Relaxed structures: FeMg on amorphous SiO2

The learned potential PET-MAD made the oxide and the electrode by melting and quenching. DFT then relaxed the atoms toward forces of 0.1 eV/Å.

A periodic stack of oxide and electrode (Fe35Mg34O68Si34), relaxed in r2SCAN:
171
Lattice="10.5 0 0 0 10.5 0 0 0 25.9897" pbc="T T T"
Si 5.39 1.593 0.137
O 1.594 3.415 0.134
O 4.896 0.045 0.188
O 3.748 7.993 0.17
O 4.093 2.532 0.28
O 1.814 5.99 0.4
O 6.344 8.357 0.424
Si 2.187 7.575 0.45
O 8.33 3.609 0.592
Si 4.878 9.014 0.729
O 8.814 9.395 0.697
Si 2.774 2.915 1.103
O 6.508 1.815 1.283
Si 7.693 8.419 1.323
O 8.402 6.95 1.531
Si 7.889 2.526 1.754
O 1.756 8.315 1.82
O 2.265 1.616 1.914
O 9.037 1.397 2.054
O 3.142 4.065 2.178
O 4.652 9.105 2.323
O 7.22 8.868 2.804
Si 8.645 6.449 3.033
O 0.016 9.701 3.107
O 7.531 3.24 3.191
Si 9.742 0.63 3.333
Si 1.517 8.995 3.294
O 9.568 5.109 3.374
Si 1.983 1.384 3.488
Si 5.762 9.274 3.472
Si 3.528 3.938 3.739
O 2.399 10.329 3.731
O 7.237 6.262 3.837
O 6.029 0.321 3.895
O 0.423 1.628 3.852
O 5.036 3.397 3.853
O 9.606 7.349 4.063
O 2.632 2.657 4.34
O 1.973 7.814 4.338
Si 6.512 3.306 4.444
O 3.333 5.389 4.388
O 8.647 0.525 4.491
Si 10.032 5.905 4.773
O 5.292 8.452 4.753
Si 7.148 0.534 5.066
Si 2.404 6.476 5.213
O 0.985 5.613 5.305
O 6.794 2.086 5.519
Si 7.291 6.007 5.455
O 6.619 4.512 5.564
O 8.868 5.684 5.927
O 7.031 9.848 6.13
Mg 1.345 2.711 6.31
O 6.728 7.176 6.358
Si 5.817 8.633 6.358
O 3.016 6.652 6.669
Mg 6.613 3.317 7.492
Mg 9.783 8.594 7.458
Mg 1.528 0.032 7.667
Mg 3.65 2.134 8.106
Mg 4.071 5.383 8.178
Mg 2.204 7.646 8.242
Mg 8.954 5.271 8.262
Mg 9.633 2.146 8.357
Mg 4.53 9.6 8.505
Mg 1.347 4.566 8.826
Mg 6.928 0.786 9.595
Fe 6.347 5.423 9.555
Mg 7.432 8.065 9.609
Fe 5.398 3.206 9.872
Fe 7.814 3.4 9.908
Mg 9.768 9.933 10.026
Fe 4.572 7.386 10.132
Mg 10.472 6.996 10.166
Mg 1.238 1.69 10.311
Fe 3.166 3.442 10.36
Fe 10.114 3.947 10.616
Fe 4.277 1.165 10.709
Fe 8.297 5.679 10.939
Fe 2.385 6.388 10.903
Mg 2.614 9.348 10.994
Fe 9.09 1.685 11.181
Fe 4.346 5.297 11.228
Fe 5.565 9.352 11.21
Fe 6.318 6.896 11.706
Fe 6.388 4.368 11.782
Fe 6.405 1.803 12.025
Fe 1.681 4.212 11.98
Fe 7.793 10.328 12.179
Fe 8.451 3.573 12.372
Fe 2.541 1.564 12.546
Fe 4.003 7.525 12.537
Mg 8.904 7.939 12.474
Fe 4.297 3.208 12.581
Fe 10.094 5.476 12.558
Mg 0.114 10.489 12.834
Fe 4.501 0.118 12.925
Fe 0.15 2.687 12.929
Mg 1.325 7.527 13.379
Fe 7.768 5.697 13.473
Fe 2.98 5.405 13.55
Fe 5.351 5.611 13.66
Fe 8.561 1.609 13.793
Mg 6.326 8.285 13.948
Fe 6.534 0.458 14.111
Fe 6.518 3.367 14.064
Fe 2.476 2.991 14.417
Fe 0.758 4.572 14.366
Fe 4.644 1.826 14.653
Fe 8.901 3.88 14.679
Mg 2.457 10.486 14.772
Mg 8.804 9.753 15.201
Fe 4.331 4.18 15.364
Mg 9.545 6.52 15.401
Mg 3.942 7.133 15.506
Mg 0.154 1.999 15.63
Mg 6.849 5.19 16.007
Mg 7.212 2.033 16.198
Mg 5.069 10.082 16.208
Mg 1.897 5.121 16.589
Mg 1.167 8.402 16.601
Mg 3.198 2.236 16.917
Mg 6.874 7.86 17.175
Mg 4.639 5.123 17.93
O 3.236 9.848 20.004
O 3.277 2.185 20.146
O 4.606 4.71 20.093
O 7.833 0.499 20.226
O 4.902 7.454 20.278
O 9.913 9.206 20.518
O 5.793 2.399 20.587
Si 4.455 8.988 20.7
O 5.559 10.19 20.74
Si 2.881 0.745 20.817
Si 4.392 3.196 20.804
O 1.284 0.687 21.024
Si 6.487 1.001 20.998
Si 4.865 6.037 21.111
Si 8.562 9.892 21.169
Si 0.323 10.046 21.62
O 7.48 8.897 21.879
O 6.181 5.604 22.008
O 3.582 6.029 22.112
O 3.955 8.712 22.231
O 9.481 0.202 22.298
O 3.674 0.756 22.265
O 3.932 3.513 22.335
O 7.023 1.268 22.514
O 1.086 9.12 22.696
Si 3.588 4.844 23.236
Si 4.063 9.983 23.227
Si 6.879 8.8 23.407
Si 6.259 5.804 23.666
O 5.635 9.863 23.711
O 6.197 7.402 23.754
O 8.413 3.091 23.933
Si 7.425 1.808 23.977
O 2.183 4.822 24.021
O 4.873 5.129 24.216
O 8.248 8.907 24.26
Si 1.362 9.396 24.271
O 2.876 10.018 24.348
O 7.532 5.335 24.564
O 6.01 2.088 24.715
O 0.111 10.242 24.884
O 8.206 0.827 24.995
Si 8.636 4.228 25.081
O 10.162 4.833 25.071
O 1.358 8.051 25.133
Si 9.035 9.975 25.187
Si 1.272 4.816 25.385

A periodic stack of oxide and electrode (Fe35Mg34O68Si34), relaxed in r2SCAN:
171
Lattice="10.5 0 0 0 10.5 0 0 0 26.6671" pbc="T T T"
O 4.158 0.096 0.185
O 1.757 5.785 0.329
O 3.23 3.61 0.773
O 5.911 8.717 0.927
Si 7.334 7.971 1.007
O 8.506 9.057 1.233
O 0.122 7.61 1.446
Si 4.824 9.809 1.403
Si 1.034 6.294 1.702
O 3.6 8.949 2.033
O 0.225 10.28 2.01
O 2.309 1.437 2.094
Si 9.876 8.911 2.081
Si 3.085 2.876 2.231
O 7.277 6.853 2.211
O 5.561 0.382 2.343
O 0.168 5.053 2.296
Si 0.938 0.968 2.849
O 2.149 6.809 2.772
O 4.74 6.708 2.924
O 0.069 2.349 2.988
O 4.494 2.634 2.96
Si 3.452 7.696 3.038
O 2.212 3.803 3.227
Si 0.59 3.868 3.355
Si 6.222 7.11 3.409
Si 5.313 1.381 3.591
O 9.448 8.686 3.619
O 6.342 8.734 3.807
O 1.314 0.303 4.301
O 6.647 1.961 4.25
O 3.426 8.381 4.505
O 4.394 0.502 4.65
O 0.158 4.294 4.826
O 8.065 4.141 5.048
O 6.466 6.715 5.001
O 9.401 6.548 5.063
Si 9.48 8.13 5.12
Si 6.561 8.328 5.394
Si 4.007 9.617 5.372
Si 7.52 2.642 5.482
O 8.871 1.703 5.648
Si 9.375 4.977 5.596
O 0.258 8.838 5.841
Si 1.147 10.22 5.799
O 8.08 8.69 5.925
O 5.33 9.043 6.194
O 2.704 9.871 6.389
O 0.538 0.789 6.806
O 6.682 2.634 6.833
Si 9.488 1.391 7.18
O 9.553 5.008 7.154
Mg 8.293 9.539 7.967
Mg 9.782 3.787 8.53
Mg 2.99 9.403 8.517
Mg 7.014 1.956 8.585
Mg 4.072 2.213 9.232
Mg 5.676 5.095 9.156
Mg 6.69 7.869 9.844
Mg 0.207 0.168 9.916
Mg 9.817 7.787 10.061
Fe 5.152 0.039 10.533
Mg 1.468 2.809 10.537
Fe 2.79 0.264 10.572
Fe 6.066 3.136 11.004
Mg 8.233 5.3 11.02
Mg 1.598 5.758 11.032
Mg 4.013 7.589 10.954
Mg 7.922 10.249 11.028
Mg 8.829 2.544 11.069
Fe 3.973 4.333 11.098
Fe 1.58 8.706 11.218
Fe 3.903 1.886 11.872
Fe 8.093 7.71 12.239
Fe 5.952 6.097 12.365
Fe 6.052 8.837 12.361
Fe 10.085 9.288 12.514
Fe 10.269 6.759 12.577
Fe 10.365 4.298 12.681
Mg 1.356 0.867 12.78
Fe 2.438 3.568 12.887
Mg 3.74 9.94 12.851
Mg 6.22 1.158 13.058
Fe 5.001 3.699 13.149
Fe 3.534 5.789 13.059
Fe 9.261 1.158 13.189
Fe 7.429 3.51 13.282
Fe 8.239 5.677 13.682
Mg 1.681 8.076 13.829
Fe 7.967 9.692 13.769
Fe 4.492 7.705 13.979
Fe 1.464 5.406 14.195
Fe 3.831 1.726 14.427
Fe 9.508 3.238 14.525
Fe 6.96 7.587 14.456
Fe 9.401 7.795 14.571
Fe 5.622 5.587 14.746
Fe 5.699 9.578 14.783
Fe 10.242 10.129 14.789
Fe 3.451 4.163 15.14
Mg 1.315 2.507 15.197
Fe 9.919 5.497 15.261
Mg 7.955 1.43 15.444
Fe 5.605 3.009 15.359
Fe 7.601 4.21 15.623
Fe 3.232 6.574 15.632
Mg 3.133 9.782 15.908
Fe 5.427 0.834 16.177
Fe 5.416 7.74 16.436
Mg 0.572 7.873 16.615
Mg 7.878 9.336 16.557
Mg 7.964 6.477 16.752
Mg 3.538 2.237 17.227
Mg 1.668 4.989 17.191
Mg 4.968 5.045 17.2
Mg 0.225 0.548 17.298
Mg 9.554 3.694 17.317
Mg 6.703 2.517 17.766
Mg 3.265 7.619 18.145
Mg 5.346 10.052 18.424
O 0.428 4.342 18.646
Mg 6.127 7.09 19.09
Si 1.234 1.375 19.634
O 2.921 1.82 19.762
Si 0.076 4.021 20.174
O 5.275 0.556 20.329
O 8.909 4.036 20.283
O 6.416 5.513 20.542
O 1.075 10.476 20.519
O 0.603 2.566 20.616
Si 4.197 1.84 20.723
O 0.571 7.782 20.752
O 4.923 3.287 20.851
Si 7.95 5.019 21.116
O 0.6 5.157 21.253
O 8.804 6.355 21.4
Si 0.729 9.261 21.47
Si 10.426 6.572 21.642
Si 5.66 4.469 21.672
Si 5.182 0.012 21.912
O 4.545 9.046 22.131
O 4.061 1.194 22.236
O 7.159 4.145 22.282
O 9.796 9.401 22.266
O 1.92 9.151 22.564
O 6.574 0.182 22.708
O 4.662 5.068 22.767
O 0.022 7.089 23.204
Si 3.324 8.737 23.196
O 3.319 7.167 23.565
Si 9.6 8.41 23.558
O 8.119 7.778 23.736
O 0.303 1.475 23.89
Si 4.328 6.008 24.065
Si 6.728 0.258 24.34
O 5.727 6.727 24.477
O 3.628 9.62 24.5
O 8.205 0.832 24.722
O 5.428 1.104 24.842
Si 6.944 7.727 24.845
O 9.982 9.412 24.794
Si 9.815 0.55 24.878
O 6.485 9.278 24.952
O 2.74 1.473 25.157
Si 1.212 1.994 25.199
O 3.616 5.123 25.23
Si 3.986 0.469 25.317
O 1.398 3.582 25.52
O 0.127 1.182 26.187
Si 2.509 4.524 26.291
O 7.549 7.228 26.257

A periodic stack of oxide and electrode (Fe35Mg34O68Si34), relaxed in r2SCAN:
171
Lattice="10.5 0 0 0 10.5 0 0 0 26.9651" pbc="T T T"
Si 1.962 9.293 0.022
O 1.8 5.32 0.267
Si 0.682 6.519 0.259
O 1.49 7.876 0.593
O 6.514 8.349 0.654
O 4.297 4.442 0.896
Si 4.543 2.818 0.993
Si 1.741 1.477 1.18
O 1.994 10.372 1.232
O 9.954 6.442 1.321
O 3.11 2.251 1.475
O 7.23 0.167 1.987
O 5.691 2.324 2.043
Si 6.918 9.06 2.042
O 0.608 1.943 2.25
O 8.295 8.314 2.523
Si 9.393 7.127 2.684
O 5.543 8.914 2.949
Si 6.692 1.38 2.962
O 0.245 7.625 3.473
O 3.623 0.545 3.555
O 8.674 5.985 3.587
O 7.814 2.268 3.704
Si 0.56 2.683 3.683
O 0.077 4.216 3.669
Si 4.816 9.964 3.962
O 5.999 0.563 4.216
O 2.078 2.674 4.239
Si 9.546 5.08 4.609
Si 3.066 1.52 4.727
O 10.137 1.863 4.78
O 2.344 6.361 4.89
Si 0.953 7.23 4.886
O 4.091 9.164 5.165
Si 8.48 2.35 5.276
O 4.663 5.162 5.361
O 4.236 2.315 5.542
O 8.682 4.025 5.454
O 10.375 6.162 5.549
O 1.36 8.647 5.569
O 2.234 0.526 5.742
Si 3.329 5.859 6.069
Si 4.486 3.776 6.23
Si 2.764 9.413 6.2
Mg 0.251 0.592 6.295
O 3.031 4.353 6.864
O 5.634 3.501 7.296
O 3.409 6.775 7.378
Mg 5.417 1.646 7.985
Mg 8.62 7.09 8.142
Mg 8.716 1.628 8.337
Mg 7.121 4.282 8.446
Mg 3.479 8.531 8.491
Mg 2.957 5.296 8.816
Mg 10.424 9.72 9.049
Mg 6.785 9.561 9.133
Mg 10.197 4.763 9.541
Mg 5.938 6.824 9.855
Fe 4.601 0.212 10.165
Fe 6.545 1.633 10.347
Fe 8.273 3.183 10.693
Mg 1.366 7.362 10.669
Fe 2.24 10.085 10.715
Fe 8.544 0.256 10.763
Mg 5.361 4.12 10.863
Mg 0.168 1.971 10.998
Mg 3.129 2.251 11.019
Mg 8.768 7.962 11.054
Fe 4.248 8.596 11.076
Fe 1.975 4.694 11.313
Fe 7.809 5.41 11.436
Fe 3.931 6.314 11.756
Fe 6.314 10.136 11.841
Fe 0.103 9.798 11.904
Fe 10.235 5.624 12.065
Fe 6.323 7.755 12.324
Fe 7.862 1.495 12.519
Fe 5.366 1.934 12.562
Fe 3.983 10.497 12.56
Fe 2.216 8.703 12.799
Fe 1.709 0.777 12.892
Fe 6.938 3.665 12.922
Fe 9.346 3.622 13.038
Fe 3.74 4.146 13.046
Fe 1.313 3.31 13.248
Fe 2.033 6.134 13.185
Fe 0.025 7.73 13.242
Fe 5.837 5.718 13.275
Fe 8.314 6.666 13.405
Mg 8.39 9.533 13.557
Fe 9.977 1.329 13.69
Fe 4.432 8.382 13.712
Fe 3.424 1.921 14.062
Fe 0.463 9.761 14.543
Mg 5.737 0.247 14.714
Fe 7.818 2.184 14.754
Mg 0.093 5.517 14.757
Fe 2.957 10.07 14.841
Mg 5.329 3.4 15.129
Mg 3.972 6.153 15.109
Fe 1.847 7.894 15.067
Mg 7.763 4.839 15.195
Mg 6.58 7.676 15.191
Fe 1.341 1.445 15.313
Fe 9.923 3.048 15.4
Mg 2.338 3.895 15.648
Mg 9.557 7.906 15.949
Mg 9.292 0.555 16.406
Mg 4.173 8.591 16.733
Mg 3.64 1.357 16.776
Mg 1.377 9.782 17.142
Mg 1.612 6.564 17.392
Mg 7.328 2.7 17.46
Mg 9.327 5.2 17.584
Mg 6 5.804 17.576
Mg 0.649 2.597 17.715
O 6.943 2.132 19.204
Si 9.996 0.656 19.33
O 0.394 2.197 19.722
O 0.62 9.946 19.776
O 0.946 7.231 20.21
O 8.814 0.712 20.463
Si 7.249 1.263 20.47
O 1.494 4.562 20.459
O 6.269 10.431 20.585
Si 0.687 8.737 20.871
Si 0.77 3.162 20.981
Si 1.517 6.03 21.187
O 9.735 8.709 21.547
O 2.987 6.538 21.668
O 4.589 8.663 21.782
O 7.03 2.058 21.909
O 9.994 3.641 21.9
O 1.929 8.917 21.922
Si 5.873 9.636 21.938
O 1.794 2.375 21.974
Si 3.228 8.011 22.354
O 7.161 8.725 22.361
O 0.571 5.922 22.505
Si 8.721 8.854 22.779
O 5.514 0.271 23.062
Si 10.362 4.615 23.177
Si 6.281 1.705 23.291
O 8.923 10.275 23.523
Si 1.664 2.374 23.596
O 5.35 2.924 23.832
O 9.119 7.685 23.795
O 0.976 3.792 24.032
O 3.295 7.836 23.966
O 0.702 1.186 24.081
O 9.139 5.109 24.113
O 3.046 2.064 24.345
O 7.248 1.472 24.565
Si 8.278 0.305 24.913
Si 9.118 6.546 24.906
Si 4.24 2.918 25.01
O 5.604 8.133 25.145
O 3.587 4.355 25.363
Si 4.029 7.948 25.406
Si 0.43 0.823 25.624
O 7.706 9.523 25.685
O 10.486 6.583 25.769
O 7.819 6.838 25.843
O 9.361 0.97 25.899
O 0.881 9.795 25.892
Si 6.923 8.184 26.07
O 3.404 9.182 26.257
O 4.809 2.307 26.42
O 3.869 6.668 26.372
O 1.212 1.812 26.649
Si 3.364 5.193 26.74

A periodic stack of oxide and electrode (Fe35Mg34O68Si34), relaxed in r2SCAN:
171
Lattice="10.5 0 0 0 10.5 0 0 0 25.7001" pbc="T T T"
O 3.212 8.822 0.176
O 10.239 2.759 0.397
Si 4.294 5.388 0.522
O 8.383 4.7 0.643
O 8.001 9.16 0.837
O 2.29 2.24 0.857
O 6.776 2.7 0.868
O 0.411 5.209 1.079
Si 9.759 4.074 1.202
O 4.239 6.747 1.419
O 3.878 4.176 1.482
Si 3.184 7.971 1.581
O 1.685 7.412 1.731
O 4.64 1.657 1.914
Si 3.389 2.715 1.939
O 9.552 7.309 1.894
Si 0.435 6.495 2.07
Si 8.853 8.736 2.139
Si 6.158 2.124 2.251
O 10.026 9.799 2.465
O 9.593 3.753 2.789
O 7.13 0.981 2.917
O 3.482 8.846 2.907
O 2.838 2.873 3.434
O 5.983 3.268 3.414
O 7.798 8.659 3.391
O 0.914 1.244 3.627
O 0.482 5.886 3.578
O 7.065 6.123 3.569
Si 0.074 10.408 3.877
Si 10.247 4.518 4.069
Si 6.884 7.632 4.217
Si 7.745 0.839 4.447
O 5.369 8.03 4.447
Si 1.763 2.323 4.529
Si 3.958 8.835 4.465
O 9.211 0.272 4.676
O 0.925 9.325 4.693
O 0.756 3.588 4.874
Si 6.293 3.069 4.995
Si 7.572 5.539 5.013
O 4.215 10.337 4.993
O 7.746 2.347 5.062
O 9.047 4.945 5.077
O 6.746 10.476 5.387
O 2.974 8.123 5.571
O 6.468 4.54 5.662
O 7.507 7.059 5.702
O 5.253 2.134 5.794
O 2.326 1.818 5.894
Si 5.306 0.498 6.007
Si 1.476 8.935 6.245
Mg 3.217 6.841 7.285
Mg 10.243 7.154 7.275
O 5.258 0.052 7.541
Mg 1.901 1.043 7.564
Mg 1.179 4.34 7.894
Mg 7.423 6.564 8.052
Mg 9.153 0.328 8.184
Mg 5.158 4.372 8.438
Fe 0.914 9.278 8.434
Mg 6.298 9.075 8.508
Mg 8.517 3.613 8.637
Mg 5.24 0.925 9.414
Fe 1.2 6.977 9.429
Mg 3.322 8.903 9.382
Fe 0.204 2.203 9.521
Fe 9.453 8.36 9.54
Fe 2.977 5.497 9.586
Fe 5.143 6.835 9.674
Fe 9.485 5.969 9.762
Mg 3.077 2.842 10.004
Fe 1.767 0.515 10.319
Fe 7.058 5.245 10.289
Fe 8.257 1.711 10.541
Fe 0.812 4.361 10.502
Fe 6.192 3.029 10.594
Fe 7.465 7.561 10.635
Fe 10.019 10.43 10.581
Fe 7.685 9.909 10.744
Fe 4.706 4.858 11.128
Fe 1.205 8.706 11.053
Fe 5.448 8.825 11.099
Fe 8.993 4.086 11.312
Fe 10.385 2.062 11.848
Mg 3.2 7.05 11.776
Fe 0.483 6.367 11.912
Fe 2.547 4.437 12.211
Fe 5.838 6.693 12.273
Fe 9.593 8.441 12.276
Mg 6.25 0.911 12.418
Fe 2.073 2.031 12.391
Fe 8.414 6.202 12.42
Mg 3.42 10.183 12.366
Fe 4.424 2.823 12.514
Mg 6.66 4.302 12.74
Fe 8.86 0.216 12.818
Fe 0.738 10.414 12.768
Fe 8.36 2.487 12.962
Fe 0.312 4.223 13.174
Mg 7.126 8.739 13.351
Fe 1.375 8.214 13.53
Fe 4.324 5.185 13.715
Fe 2.055 5.916 14.207
Fe 8.723 4.228 14.466
Mg 9.864 6.639 14.537
Mg 4.204 7.893 14.46
Mg 0.017 1.938 14.563
Mg 2.813 3.139 14.702
Mg 6.753 6.184 14.969
Mg 5.897 3.233 15.088
Mg 9.855 9.492 15.054
Mg 2.15 10.417 15.06
Mg 4.966 0.416 15.17
Mg 7.845 1.165 15.338
Mg 0.567 4.52 16.117
Mg 1.594 7.691 16.331
Mg 3.988 5.439 16.492
Mg 7.163 8.835 16.549
Mg 8.115 4.111 17.011
Mg 2.428 1.541 17.476
Mg 0.086 10.356 18.169
O 4.703 4.584 18.311
Si 3.657 3.24 18.963
O 0.954 1.517 19.119
O 7.279 3.654 19.129
O 2.175 3.891 19.454
Si 5.778 4.339 19.56
O 9.884 3.588 19.679
Si 0.92 2.935 19.902
Si 8.447 2.995 20.135
O 9.979 9.527 20.096
O 8.591 1.355 20.184
O 4.791 3.26 20.26
O 6.079 5.686 20.393
O 8.113 7.318 20.362
Si 9.169 8.345 21.007
Si 9.288 0.234 21.107
Si 6.973 6.637 21.337
O 1.048 2.931 21.542
O 7.934 3.363 21.609
O 8.35 9.568 21.772
O 10.097 7.49 22.017
O 6.16 7.848 22.038
O 10.218 0.774 22.313
O 7.68 5.782 22.516
O 1.934 5.192 22.607
Si 0.928 3.925 22.799
Si 8.262 4.31 22.878
O 9.868 4.358 23.033
Si 5.818 8.638 23.409
O 4.438 9.558 23.4
O 2.836 7.543 23.451
Si 10.375 7.745 23.614
O 0.659 9.162 23.636
Si 0.049 0.14 23.795
Si 2.207 6.133 23.896
O 6.94 9.528 24.104
O 1.466 3.365 24.218
O 7.476 3.71 24.153
O 0.702 6.586 24.363
O 8.986 7.935 24.418
Si 3.772 8.441 24.407
O 5.201 7.602 24.532
O 9.191 0.081 24.661
O 1.112 0.936 24.665
O 3.175 5.515 25.037
Si 8.268 9.294 24.956
Si 1.165 2.347 25.429
Si 7.059 4.041 25.692
O 5.788 5.038 25.695

A periodic stack of oxide and electrode (Fe35Mg34O68Si34), relaxed in r2SCAN:
171
Lattice="10.5 0 0 0 10.5 0 0 0 26.9246" pbc="T T T"
O 6.843 0.069 0.017
O 0.897 2.184 0.216
O 4.399 8.293 0.237
Si 0.021 3.565 0.335
O 0.705 5.003 0.532
O 0.561 10.056 0.471
O 10.465 7.495 0.95
Si 5.351 5.51 1.412
O 9.433 3.477 1.548
O 6.637 6.574 1.544
Si 0.683 8.821 1.519
Si 7.267 0.068 1.556
O 3.875 6.162 1.584
Si 3.692 7.786 1.585
O 8.797 0.538 1.791
O 2.223 8.395 1.788
O 7.125 9.068 2.171
O 6.232 1.017 2.381
O 5.848 4.79 2.841
O 4.585 8.309 2.821
O 10.432 9.277 2.882
Si 7.042 5.932 3.012
Si 9.704 0.208 3.11
Si 9.278 3.924 3.102
O 8.534 5.382 3.209
O 0.38 1.308 3.325
Si 6.088 8.569 3.299
O 0.247 3.873 3.826
Si 5.685 0.816 3.883
O 8.34 2.894 3.904
O 4.128 1.193 3.999
O 6.708 7.205 4.06
O 8.683 0.293 4.373
O 5.955 9.774 4.359
Si 0.595 2.42 4.503
O 6.473 1.764 4.952
Si 8.36 1.751 5.1
O 2.058 2.305 5.134
Si 3.393 1.458 5.424
O 9.991 2.113 5.659
O 3.19 -0.001 6.165
Mg 6.527 7.351 6.26
O 4.351 2.305 6.427
O 7.909 1.677 6.679
Si 6.103 1.89 6.748
O 4.83 8.277 6.714
O 5.836 0.199 6.975
Si 4.421 9.779 7.204
Mg 9.6 1.656 7.734
Mg 6.348 4.591 7.723
Mg 1.899 0.004 7.934
Mg 3.663 2.899 8.493
Mg 4.628 7.216 8.509
Mg 7.089 9.821 8.565
Mg 9.976 9.141 8.656
Mg 7.791 6.829 9.042
Mg 6.514 2.201 9.42
Mg 2.158 5.374 9.504
Mg 4.251 10.283 9.794
Mg 0.974 1.879 10.154
Mg 8.905 3.897 10.196
Mg 2.102 8.331 10.174
Fe 8.757 0.867 10.344
Fe 6.133 8.251 10.769
Fe 8.408 8.906 10.842
Mg 5.815 4.755 10.97
Mg 10.236 6.793 11.048
Fe 6.545 0.092 11.129
Fe 0.069 9.892 11.301
Fe 2.479 3.649 11.495
Fe 2.34 0.114 11.787
Mg 4.484 1.957 11.767
Fe 7.305 2.291 11.874
Fe 7.747 6.667 11.854
Mg 4.139 7.122 11.931
Fe 1.951 5.926 12.179
Fe 9.778 2.095 12.295
Fe 0.326 4.193 12.352
Fe 4.625 9.681 12.362
Fe 8.478 0.155 12.742
Fe 8.125 4.412 12.762
Fe 1.467 8.328 12.822
Fe 6.937 8.706 13.032
Fe 1.726 2.012 13.117
Fe 3.822 4.609 13.117
Fe 9.428 8.421 13.117
Fe 6.101 6.025 13.462
Fe 6.103 0.751 13.61
Fe 5.951 3.521 13.562
Fe 0.367 10.424 13.616
Fe 0.205 6.285 13.83
Fe 2.878 10.034 14.009
Fe 8.011 2.219 14.198
Fe 8.332 6.566 14.307
Fe 2.616 6.776 14.3
Fe 3.931 2.226 14.402
Fe 9.585 4.175 14.515
Mg 4.926 8.233 14.611
Fe 10.343 1.974 14.69
Mg 1.77 4.161 14.806
Fe 7.327 4.526 15.341
Mg 8.053 10.03 15.278
Mg 0.471 8.401 15.421
Fe 4.694 0.27 15.511
Mg 4.61 5.101 15.587
Fe 6.134 2.359 15.737
Mg 1.825 0.813 15.961
Mg 6.86 7.123 16.514
Mg 9.669 5.615 16.644
Mg 8.65 2.433 16.718
Mg 3.245 8.652 16.833
Mg 3.88 2.601 17.115
Mg 1.008 3.116 17.547
Mg 6.071 0.474 17.767
Mg 6.378 4.119 17.905
Mg 2.837 0.534 18.792
Si 10.139 4.986 19.242
O 6.584 5.232 19.377
O 0.674 3.519 19.548
O 0.522 6.381 19.596
O 9.005 4.736 20.426
O 1.797 1.014 20.653
Si 7.478 5.354 20.656
Si 0.83 2.462 20.804
O 1.624 8.712 20.847
O 9.885 1.662 20.858
Si 1.094 7.113 20.927
O 7.775 6.905 21.073
O 8.871 9.229 21.14
O 2.267 6.079 21.41
Si 9.279 0.27 21.554
Si 1.553 10.152 21.643
O 6.71 4.648 21.935
Si 8.836 7.761 21.908
O 7.827 0.794 21.993
O 1.494 3.451 21.969
O 10.348 7.166 21.953
O 4.011 4.228 22.305
Si 2.471 4.76 22.356
O 0.128 10.388 22.408
Si 5.546 3.972 22.815
O 5.899 2.365 22.918
O 2.602 10.287 22.86
Si 7.25 1.557 23.272
O 8.394 7.649 23.476
O 8.455 2.537 23.791
O 2.119 5.445 23.821
O 1.614 8.241 24.071
O 5.602 4.528 24.333
Si 2.122 9.792 24.339
O 7.101 0.439 24.425
Si 2.349 6.857 24.596
O 3.932 7.207 24.713
O 1.095 0.345 25.033
Si 8.451 7.231 25.041
O 5.878 8.838 25.098
O 3.413 9.746 25.294
Si 8.708 2.664 25.379
O 7.356 6.086 25.462
O 9.857 6.574 25.53
Si 4.407 8.501 25.572
Si 7.092 9.789 25.551
Si 6.497 4.711 25.65
O 9.852 3.718 25.783
O 8.295 8.707 25.757
O 9.296 1.234 25.976
O 7.346 3.341 25.964
O 1.875 6.768 26.139
Si 0.342 0.815 26.401
Si 0.419 6.435 26.744
O 5.476 4.79 26.92
